Relaxed crystal structures

Ca4MgZn(AsO4)4·4H2O (P-1), relaxed in r2SCAN:
{"group": "P-1", "cell": {"a": 5.567, "b": 5.889, "c": 12.948, "alpha": 88.67, "beta": 81.75, "gamma": 70.75}, "sites": [["Ca", "2i", 0.231, 0.4117, 0.1182], ["Ca", "2i", 0.268, 0.0909, 0.382], ["Mg", "1a", 0, 0, 0], ["Zn", "1h", 0.5, 0.5, 0.5], ["H", "2i", 0.0455, 0.9222, 0.8012], ["H", "2i", 0.2313, 0.6847, 0.8449], ["H", "2i", 0.2673, 0.8128, 0.6542], ["H", "2i", 0.4532, 0.5737, 0.6984], ["As", "2i", 0.0503, 0.2871, 0.6232], ["As", "2i", 0.4518, 0.2106, 0.8768], ["O", "2i", 0.0234, 0.0457, 0.6916], ["O", "2i", 0.0537, 0.4615, 0.3029], ["O", "2i", 0.0634, 0.8167, 0.863], ["O", "2i", 0.1194, 0.7143, 0.4768], ["O", "2i", 0.142, 0.2755, 0.9356], ["O", "2i", 0.3617, 0.2194, 0.5658], ["O", "2i", 0.3732, 0.7876, 0.0253], ["O", "2i", 0.4452, 0.0415, 0.1967], ["O", "2i", 0.4374, 0.6824, 0.6374], ["O", "2i", 0.476, 0.452, 0.8077]]}

MgZn2BeO4 (I-42m), relaxed in r2SCAN:
{"group": "I-42m", "cell": {"a": 4.387, "c": 8.591}, "sites": [["Mg", "2a", 0, 0, 0], ["Zn", "4d", 0, 0.5, 0.25], ["Be", "2b", 0, 0, 0.5], ["O", "8i", 0.2212, 0.2212, 0.3888]]}

MgZn2BeO4 (Pmn21), relaxed in r2SCAN:
{"group": "Pmn2_1", "cell": {"a": 6.186, "b": 5.373, "c": 4.98}, "sites": [["Zn", "4b", 0.247, 0.3316, 0.995], ["Mg", "2a", 0.5, 0.8497, 0.9922], ["Be", "2a", 0, 0.8255, -0.0008], ["O", "4b", 0.2247, 0.684, 0.8915], ["O", "2a", 0, 0.1206, 0.8892], ["O", "2a", 0.5, 0.1791, 0.8291]]}
